Relaxed structures: amorphous Sn56In34Si10 oxide

A learned potential made each cell by melting and quenching, and DFT then relaxed it at 0 K.

A cell of the glass, with its volume free (In12O66Si4Sn20), relaxed in r2SCAN+rVV10:
102
Lattice="10.9961 0 0 0 10.9961 0 0 0 10.9961" pbc="T T T"
In 1.837 1.498 0.007
O 8.909 2.455 0.122
O 6.103 1.571 0.231
O 4.785 5.253 0.201
O 4.184 7.733 0.158
Sn 4.392 9.67 0.346
O 8.128 10.82 0.32
In 6.675 6.429 0.401
Si 8.329 3.932 0.488
O 0.152 0.256 0.581
O 8.556 7.593 0.736
O 2.162 5.929 0.794
O 10.92 8.356 0.944
O 0.493 2.786 0.992
Sn 4.975 3.224 1.061
Si 6.919 0.475 1.188
O 6.891 4.055 1.276
O 3.336 2.033 1.396
O 9.433 4.625 1.484
O 5.811 10.349 1.636
Sn 9.959 1.469 1.707
In 0.851 4.648 1.707
Sn 3.845 6.283 1.791
O 3.119 9.891 1.877
In 0.938 9.891 2.074
O 5.722 6.927 2.219
O 7.884 1.278 2.294
In 9.672 7.652 2.603
O 5.47 1.776 2.742
O 4.419 4.437 2.7
Sn 3.685 0.686 2.894
O 1.624 0.604 3.037
O 10.017 10.787 3.112
O 10.908 5.965 3.197
O 10.032 2.61 3.43
O 8.179 6.276 3.473
O 1.534 3.887 3.576
Sn 9.342 4.551 3.555
O 3.015 6.371 3.636
O 0.517 8.524 3.611
In 6.137 5.462 3.656
O 7.438 3.827 3.899
Sn 6.981 1.916 4.053
O 3.344 2.141 4.346
O 8.849 8.704 4.295
In 0.977 2.003 4.362
Si 9.27 10.289 4.485
O 4.253 10.551 4.544
Sn 1.409 7.11 4.591
O 7.878 0.159 4.727
Sn 3.094 4.308 4.706
O 6.04 7.24 5.215
O 4.944 4.817 5.337
O 9.51 5.079 5.479
In 8.22 6.997 5.478
O 2.811 8.277 5.622
O 5.757 1.535 5.651
Sn 4.765 8.944 5.736
O 1.69 5.661 5.9
O 10.081 10.442 5.896
O 1.76 0.628 6.013
Sn 3.761 1.068 6.021
O 8.128 2.334 6.007
O 0.129 2.705 6.153
O 2.828 3.283 6.452
O 6.375 9.83 6.539
Sn 7.239 0.671 6.74
Sn 9.444 3.517 6.795
O 0.343 7.983 6.797
Sn 5.453 5.954 6.903
O 7.379 5.465 7.13
O 3.767 10.195 7.174
O 8.605 7.793 7.375
Sn 2.117 9.086 7.375
Sn 0.618 1.285 7.522
O 4.948 7.782 7.528
Sn 9.969 9.305 7.627
O 4.222 1.734 7.838
In 0.816 6.091 7.854
O 8.331 10.465 7.991
O 10.023 4.899 8.078
O 9.813 1.869 8.244
O 0.69 10.334 8.174
O 4.45 5.096 8.343
Sn 3.187 3.456 8.398
In 6.654 8.901 8.403
O 6.836 1.458 8.584
Sn 8.537 6.115 8.728
O 2.171 7.621 8.707
O 1.698 2.088 8.971
O 1.916 4.858 9.109
Sn 5.05 1.066 9.501
O 6.979 7.186 9.485
In 8.63 0.848 9.641
O 10.18 6.806 9.738
O 9.666 9.273 9.669
In 3.335 6.27 9.823
O 5.669 10.084 9.775
O 4.202 2.87 10.102
O 7.983 4.86 10.199
O 3.379 0.101 10.322
Si 9.837 8.075 10.74

A cell of the glass, with its volume free (In12O64Si3Sn20), relaxed in r2SCAN+rVV10:
99
Lattice="10.8082 0 0 0 10.8082 0 0 0 10.8082" pbc="T T T"
Sn 7.94 1.224 0.32
O 3.731 10.495 0.514
O 2.039 5.197 0.713
O 0.364 3.302 0.819
O 1.666 7.825 0.79
In 10.237 7.484 0.991
O 3.678 3.184 1.136
In 1.696 10.048 1.077
O 6.133 0.551 1.237
O 5.343 5.252 1.163
In 9.221 3.963 1.308
O 7.985 9.999 1.263
Sn 6.247 7.038 1.703
O 10.638 9.417 1.754
In 4.337 1.335 1.879
O 1.808 1.264 1.955
O 8.739 2.01 1.988
O 8.329 6.972 2.044
Sn 1.865 3.332 2.118
O 4.07 7.488 2.204
Sn 2.149 6.682 2.409
Si 6.671 10.333 2.452
O 0.118 6.254 2.581
O 6.202 8.765 2.731
O 2.46 9.906 3.038
O 5.908 2.745 3.076
Sn 4.888 4.405 3.1
O 2.895 4.874 3.113
O 8.624 4.43 3.245
In 9.492 10.007 3.241
O 6.081 6.01 3.433
O 5.144 10.758 3.42
O 7.698 0.118 3.612
Sn 4.092 8.949 3.592
O 3.452 2.111 3.76
Sn 9.16 6.3 3.817
In 7.895 2.448 3.897
O 0.95 2.894 3.876
Sn 1.862 0.83 3.998
O 2.332 7.504 4.259
O 9.584 8.281 4.481
O 0.057 0.164 4.592
In 4.823 1.43 5.182
O 4.852 4.565 5.183
O 10.5 5.59 5.211
O 9.521 2.638 5.413
In 5.762 6.531 5.391
O 7.804 6.709 5.444
O 4.81 8.446 5.394
O 3.08 10.8 5.441
O 6.785 1.93 5.608
Sn 0.417 3.787 5.605
In 1.177 7.013 5.938
Sn 10.163 0.904 6.35
O 1.969 4.988 6.334
Sn 8.605 8.356 6.312
O 8.46 10.365 6.257
O 1.062 2.106 6.62
O 5.334 0.045 6.857
O 3.785 2.58 6.887
Sn 3.828 4.541 6.916
Sn 3.741 9.496 6.854
O 10.194 7.492 7.126
Sn 7.111 0.778 7.247
O 4.833 6.227 7.216
O 2.318 8.146 7.276
O 0.012 10.407 7.675
O 8.884 1.638 7.772
O 7.458 8.223 7.992
O 6.62 2.656 8.15
O 10.343 4.284 8.141
Sn 2.411 1.893 8.231
O 3.038 10.804 8.301
Sn 8.507 3.49 8.472
O 7.871 5.414 8.467
Sn 9.654 6.386 8.721
O 4.614 8.854 8.655
In 5.776 7.017 8.87
O 0.885 6.269 9.046
O 2.436 3.787 9.115
O 5.026 4.321 9.14
Si 0.091 0.012 9.249
O 6.746 0.1 9.347
O 0.84 1.474 9.408
In 2.178 7.854 9.422
O 4.39 1.812 9.46
Si 5.651 2.847 9.452
Sn 4.667 10.616 9.602
O 3.849 6.63 9.814
O 9.563 7.972 9.915
O 1.085 9.689 9.903
O 9.421 0.048 10
Sn 0.721 4.446 9.975
In 7.951 9.192 9.99
O 8.939 2.837 10.275
Sn 3.832 4.853 10.678
O 9.836 5.446 10.699
O 6.532 7.735 10.66
O 6.474 2.728 10.799

A cell of the glass, with its volume free (In12O66Si4Sn20), relaxed in r2SCAN+rVV10:
102
Lattice="10.9907 0 0 0 10.9907 0 0 0 10.9907" pbc="T T T"
O 3.88 9.095 0.306
O 0.928 8.059 0.45
O 3.523 6.1 0.523
O 10.932 1.989 0.619
O 8.413 7.522 0.644
O 10.159 10.414 0.641
O 6.899 10.647 0.748
O 0.591 5.185 0.752
Sn 7.141 5.075 0.935
Sn 1.407 3.305 1.108
Sn 8.499 9.443 1.075
O 9.117 4.708 1.202
Sn 6.338 1.637 1.263
O 1.898 10.381 1.281
O 4.412 1.046 1.648
O 8.318 2.044 1.684
Sn 0.31 0.453 1.908
O 6.009 3.62 1.963
O 3.098 3.946 2.01
Si 10.448 5.236 1.969
Si 3.335 5.587 2.024
Sn 3.826 10.071 2.125
Sn 1.16 7.875 2.411
O 1.631 1.82 2.472
O 10.326 6.714 2.668
O 5.46 9.09 2.715
O 7.288 5.836 2.81
O 2.015 6.145 2.81
O 0.073 4.081 2.938
O 4.628 5.921 2.956
O 8.491 9.27 3.062
O 6.706 0.865 3.276
In 3.507 2.122 3.311
O 2.905 8.589 3.261
O 9.99 0.494 3.43
Sn 8.451 1.893 3.683
O 0.414 9.234 3.686
Sn 6.003 4.588 3.829
In 8.561 7.132 3.938
O 3.572 0.103 4.045
Sn 6.74 9.912 4.023
In 4.82 7.558 4.351
O 4.693 3.3 4.507
O 7.557 3.506 4.575
O 6.866 8.005 4.725
In 0.764 3.703 4.941
O 2.273 2.383 5.041
O 9.871 2.555 4.963
Sn 10.01 10.186 5.022
O 8.077 0.068 5.258
In 1.865 8.9 5.342
O 5.615 5.749 5.395
O 5.328 9.846 5.441
O 9.527 8.341 5.485
O 9.178 5.746 5.578
Si 4.177 10.951 5.599
O 3.374 7.599 5.844
O 0.689 10.597 5.965
O 4.667 1.324 6.247
Sn 8.85 3.792 6.235
O 2.623 4.791 6.156
Sn 3.742 3.114 6.324
O 3.039 10.29 6.587
O 0.863 7.337 6.654
O 10.827 4.053 6.83
Si 7.989 0.395 6.927
O 8.025 2.022 7.028
Sn 9.86 7.057 7.003
In 6.282 6.031 7.264
O 9.33 10.576 7.292
Sn 2.668 6.438 7.353
Sn 1.609 0.28 7.698
O 2.385 2.276 7.707
O 7.606 4.475 7.661
O 7.848 7.346 7.664
O 6.671 10.925 7.728
O 4.861 3.289 8.112
O 4.52 6.333 8.236
O 0.129 1.453 8.46
Sn 0.785 3.398 8.564
In 6.826 2.775 8.687
O 1.659 5.246 8.678
O 9.97 7.043 9.04
O 0.69 9.829 8.956
O 2.504 7.731 9.225
O 2.916 0.101 9.319
In 9.951 10.932 9.346
In 3.743 2.03 9.457
O 10.229 4.03 9.581
O 6.098 8.642 9.605
O 8.26 1.202 9.691
Sn 7.943 7.534 9.661
Sn 6.667 10.58 9.684
O 8.473 9.511 9.874
In 0.758 6.478 10.044
O 5.625 1.345 10.153
In 4.527 7.293 10.153
O 2.148 3.05 10.274
Sn 2.134 9.456 10.338
O 6.523 6.144 10.353
O 7.173 3.475 10.659
In 9.19 2.825 10.851

A cell of the glass, with its volume free (In12O64Si3Sn20), relaxed in r2SCAN+rVV10:
99
Lattice="10.7508 0 0 0 10.7508 0 0 0 10.7508" pbc="T T T"
O 8.261 0.648 0.225
Sn 9.681 2.183 0.249
O 9.619 9.173 0.241
O 6.245 2.908 0.262
O 3.456 2.136 0.418
O 7.848 5.408 0.839
In 5.155 9.885 0.762
Sn 1.104 5.402 0.943
Sn 1.578 8.523 0.921
O 10.37 4.066 0.952
Si 8.483 10.007 1.009
Si 3.736 3.596 1.053
O 10.741 7.063 1.054
O 2.833 10.173 1.141
O 7.173 9.019 1.198
O 0.49 1.186 1.418
O 4.939 6.439 1.522
O 2.434 4.195 1.83
In 6.896 7.028 1.92
O 8.651 2.601 1.987
O 5.573 0.707 2.107
Sn 6.627 2.425 2.209
O 2.208 7.051 2.216
O 4.773 3.437 2.335
Sn 8.995 4.633 2.362
O 4.631 8.876 2.515
O 8.982 10.483 2.528
O 0.674 9.193 2.615
Sn 0.292 0.277 3.184
O 0.055 5.298 3.223
O 8.474 6.521 3.205
Sn 3.889 7.111 3.227
In 10.344 7.507 3.206
O 7.208 4.198 3.312
In 4.518 10.526 3.732
In 3.719 3.686 4.044
O 5.808 6.847 3.957
O 7.119 1.606 4.101
Sn 8.131 10.552 4.398
O 1.87 0.076 4.511
O 3.162 5.629 4.458
O 9.318 8.944 4.603
O 9.943 1.005 4.686
O 6.291 9.864 4.72
O 4.371 1.586 4.782
O 3.626 8.453 4.838
O 1.95 3.064 4.909
In 1.091 5.175 5.031
In 7.027 5.457 4.971
O 0.81 7.462 5.135
O 5.234 3.838 5.587
In 5.608 8.152 5.638
Sn 1.938 9.075 5.843
Sn 6.431 2.167 5.878
Sn 2.739 1.511 6.005
O 9.761 5.465 5.999
O 7.787 3.735 6.145
O 7.71 7.259 6.098
In 9.743 7.725 6.299
O 8.072 0.598 6.364
O 3.33 10.434 6.561
O 5.672 6.136 6.724
Sn 10.063 0.914 6.775
O 0.123 9.701 6.834
Si 9.007 4.423 7.013
O 1.557 5.035 7.055
O 1.147 1.533 7.199
O 10.041 3.183 7.321
Sn 4.515 4.61 7.361
O 5.776 1.223 7.45
O 3.24 3.001 7.607
O 2.492 8.179 7.577
O 5.814 8.795 7.62
Sn 7.043 7.095 8.03
Sn 1.178 3.339 8.247
O 8.284 5.333 8.209
O 10.619 7.391 8.301
In 7.243 10.558 8.281
Sn 1.691 6.528 8.449
O 8.308 8.657 8.407
In 3.959 9.584 8.43
O 5.853 3.709 8.527
O 3.675 6.01 8.468
O 9.422 0.331 8.61
O 3.242 0.662 9.112
Sn 10.185 9.24 9.067
In 4.955 1.955 9.416
O 8.676 3.093 9.582
O 1.156 4.85 9.596
O 5.783 0.023 9.733
O 6.288 6.285 9.689
O 0.679 2.079 9.804
Sn 7.232 4.37 9.946
O 1.205 9.653 9.949
O 4.407 8.462 10.144
Sn 4.334 6.496 10.356
O 2.245 6.945 10.438
O 4.099 4.522 10.555
Sn 1.994 0.783 10.666

A cell of the glass, with its volume free (In12O64Si4Sn19), relaxed in r2SCAN+rVV10:
99
Lattice="10.8676 0 0 0 10.8676 0 0 0 10.8676" pbc="T T T"
O 6.767 1.478 0.087
O 10.064 2.083 0.095
O 2.655 4.956 0.066
O 1.368 10.599 0.209
O 1.981 2.339 0.298
Sn 6.881 4.711 0.396
O 9.204 7.856 0.395
O 3.998 8.721 0.431
Sn 10.271 6.116 0.662
Sn 3.786 6.711 0.904
O 9.07 10.516 0.886
Si 2.052 3.768 1.024
O 4.478 1.459 1.109
In 3.264 10.644 1.081
O 0.507 4.307 1.308
O 8.783 4.921 1.39
O 5.419 5.854 1.602
Sn 9.81 3.169 1.899
O 6.467 3.591 1.976
Sn 6.244 1.651 2.092
O 8.359 1.886 2.171
O 2.951 3.828 2.346
Si 8.963 0.284 2.387
O 10.678 6.655 2.514
O 2.8 6.984 2.556
O 10.458 1.008 2.799
O 7.233 0.043 2.854
O 4.037 9.871 3.008
O 1.076 9.256 3.295
O 2.371 1.232 3.421
In 5.639 4.723 3.457
O 9.236 9.826 3.535
O 4.998 2.011 3.653
Sn 10.336 8.117 3.658
O 9.962 3.811 3.872
O 6.986 6.254 3.879
Sn 2.972 8.359 3.946
Sn 0.806 0.268 4.238
Sn 2.98 3.061 4.169
O 6.724 8.819 4.338
Sn 4.185 0.385 4.526
O 4.111 4.571 4.78
Si 6.273 7.392 4.823
Sn 7.628 10.483 4.847
O 6.931 3.739 4.936
O 4.626 7.336 4.89
O 1.52 4.167 5.034
In 8.434 5.136 5.129
O 9.536 7.062 5.11
Si 0.044 3.51 5.201
O 2.631 10.105 5.221
O 8.476 1.302 5.527
O 0.323 1.909 5.459
O 1.995 7.498 5.505
O 5.871 0.262 5.638
O 3.474 1.862 5.765
O 10.811 10.126 5.809
In 3.222 5.895 6.067
O 6.954 7.003 6.265
O 10.011 4.216 6.381
In 6.968 2.492 6.578
O 8.099 9.831 6.723
In 9.066 8.051 6.86
In 1.606 9.282 6.92
In 10.068 0.889 7.079
O 4.162 9.887 7.449
O 7.703 4.538 7.459
O 4.842 5.355 7.528
In 3.43 1.039 7.642
In 6.253 10.254 7.688
O 0.026 8.043 7.773
O 2.171 5.362 7.903
O 1.506 0.367 8.044
O 5.68 1.505 8.043
Sn 6.603 6.183 8.09
O 8.467 1.871 8.176
O 0.102 2.602 8.391
Sn 9.366 3.861 8.543
O 8.386 7.099 8.493
O 2.364 8.223 8.521
O 5.891 8.242 8.586
Sn 1.024 6.707 8.84
O 3.389 2.717 8.926
Sn 3.727 4.718 9.131
Sn 4.073 8.817 9.264
O 10.134 10.809 9.278
O 10.474 5.366 9.528
O 7.392 10.224 9.497
O 4.012 0.05 9.817
Sn 0.832 1.345 9.836
O 3.996 6.658 9.784
Sn 5.005 1.869 10.015
Sn 8.504 0.975 10.106
O 8.104 3.666 10.062
In 7.572 8.256 10.073
O 5.301 3.893 10.18
O 6.684 6.324 10.157
O 0.898 7.368 10.748
In 10.666 9.309 10.791

A cell of the glass, with its volume free (In12O64Si3Sn20), relaxed in r2SCAN+rVV10:
99
Lattice="10.6632 0 0 0 10.6632 0 0 0 10.6632" pbc="T T T"
O 3.92 7.254 0.018
O 7.266 4.237 0.245
O 7.13 8.72 0.202
Sn 7.53 2.188 0.345
O 9.792 9.635 0.606
O 5.593 2.167 0.891
O 9.149 6.198 0.961
O 4.433 10.095 1.067
Sn 10.642 0.966 1.225
Sn 5.366 8.213 1.235
O 3.52 4.665 1.276
O 1.534 8.397 1.324
O 0.923 2.973 1.395
Sn 10.44 4.589 1.379
O 5.966 6.344 1.5
Sn 2.632 6.513 1.454
O 7.45 0.51 1.591
O 9.156 2.406 1.586
O 1.816 0.749 1.961
Sn 2.83 2.849 1.968
Sn 8.348 9.422 2.024
Sn 2.686 9.709 2.349
In 7.669 5.669 2.423
O 0.936 5.927 2.388
In 5.597 0.639 2.639
O 3.718 7.826 2.639
O 6.479 8.986 2.835
O 9.852 10.617 2.92
O 6.76 3.686 3.006
O 8.886 7.805 3.101
O 4.127 2.061 3.206
O 9.39 4.492 3.162
Sn 8.4 2.722 3.734
O 2.07 3.912 3.759
In 0.244 7.293 3.81
O 4.058 10.152 3.776
O 1.339 9.125 3.961
O 4.323 5.327 4.19
O 6.908 1.291 4.267
O 7.126 5.98 4.417
O 9.856 1.848 4.725
Si 2.806 5.067 4.678
O 2.161 6.578 4.679
O 1.689 1.174 4.78
Sn 5.871 4.261 4.79
In 7.265 8.037 4.834
Sn 0.095 10.621 4.756
In 3.502 8.214 4.857
In 3.718 1.067 5.273
O 8.043 9.862 5.253
In 0.918 2.939 5.419
O 7.719 3.643 5.537
O 9.903 7.289 5.571
Si 7.085 0.425 5.675
O 4.924 2.788 5.814
O 5.347 7.973 5.792
In 8.727 5.525 5.914
O 10.523 4.504 6.092
O 5.566 0.097 6.22
O 2.646 4.432 6.172
O 2.986 9.767 6.187
O 10.513 10.078 6.658
O 7.838 1.267 6.828
O 5.682 4.914 6.846
O 7.684 7.143 6.822
O 3.04 1.866 7.279
In 10.347 8.079 7.441
Sn 3.953 3.7 7.533
Sn 5.845 6.826 7.54
Sn 4.412 9.582 7.496
O 0.246 2.24 7.564
In 7.17 3.073 7.652
O 3.882 7.604 7.744
O 0.966 6.197 7.787
O 8.65 4.675 7.954
In 9.496 0.75 8.106
Sn 0.178 4.343 8.118
O 6.041 8.81 8.448
O 8.603 9.655 8.716
O 5.347 2.797 8.809
O 1.967 3.735 8.816
Sn 1.867 1.725 8.907
O 3.98 5.269 8.879
Sn 2.526 6.755 8.921
O 1.265 8.536 8.959
O 3.566 10.605 8.992
O 8.383 2.205 9.246
O 9.471 7.245 9.231
O 6.521 6.199 9.339
Si 7.168 9.532 9.41
O 6.526 0.351 9.657
Sn 8.396 5.607 9.769
O 0.345 0.87 9.891
O 10.066 4.354 10.05
Sn 4.731 1.106 10.094
O 1.35 6.259 10.534
Sn 0.133 8.033 10.54
O 3.055 2.045 10.623
In 5.223 5.014 10.621
